Relaxed crystal structures

IrAuIn4 (P4/mmm), relaxed in r2SCAN:
{"group": "P4/mmm", "cell": {"a": 4.53, "c": 6.546}, "sites": [["Ir", "1a", 0, 0, 0], ["Au", "1d", 0.5, 0.5, 0.5], ["In", "4i", 0, 0.5, 0.2378]]}

Ca6Rh2In (Immm), relaxed in r2SCAN:
{"group": "Immm", "cell": {"a": 9.487, "b": 9.728, "c": 10.985}, "sites": [["Ca", "8l", 0, 0.1777, 0.1625], ["Ca", "8m", 0.3004, 0, 0.2432], ["Ca", "8n", 0.3188, 0.2943, 0], ["Rh", "4e", 0.1898, 0, 0], ["Rh", "4i", 0, 0, 0.3761], ["In", "2b", 0, 0.5, 0.5], ["In", "2d", 0.5, 0, 0.5]]}

Ca3PtIn3Ge2 (P-62m), relaxed in r2SCAN:
{"group": "P-62m", "cell": {"a": 7.339, "c": 4.414}, "sites": [["Ca", "3f", 0.4153, 0, 0], ["Pt", "1a", 0, 0, 0], ["In", "3g", 0.7557, 0, 0.5], ["Ge", "2d", "1/3", "2/3", 0.5]]}

CoIn8 (P4/nbm), relaxed in r2SCAN:
{"group": "P4/nbm", "origin": 2, "cell": {"a": 6.178, "c": 11.754}, "sites": [["Co", "2a", 0.25, 0.25, 0], ["In", "8m", 0.5305, 0.4695, 0.1277], ["In", "8m", 0.5669, 0.4331, 0.3807]]}

Ti2In (I4/mmm), relaxed in r2SCAN:
{"group": "I4/mmm", "cell": {"a": 3.335, "c": 10.011}, "sites": [["Ti", "4e", 0, 0, 0.3245], ["In", "2a", 0, 0, 0]]}

Ti2In (P63/mmc), no spin, relaxed in r2SCAN:
{"group": "P6_3/mmc", "cell": {"a": 4.732, "c": 5.69}, "sites": [["Ti", "2a", 0, 0, 0], ["Ti", "2c", "1/3", "2/3", 0.25], ["In", "2d", "1/3", "2/3", 0.75]]}
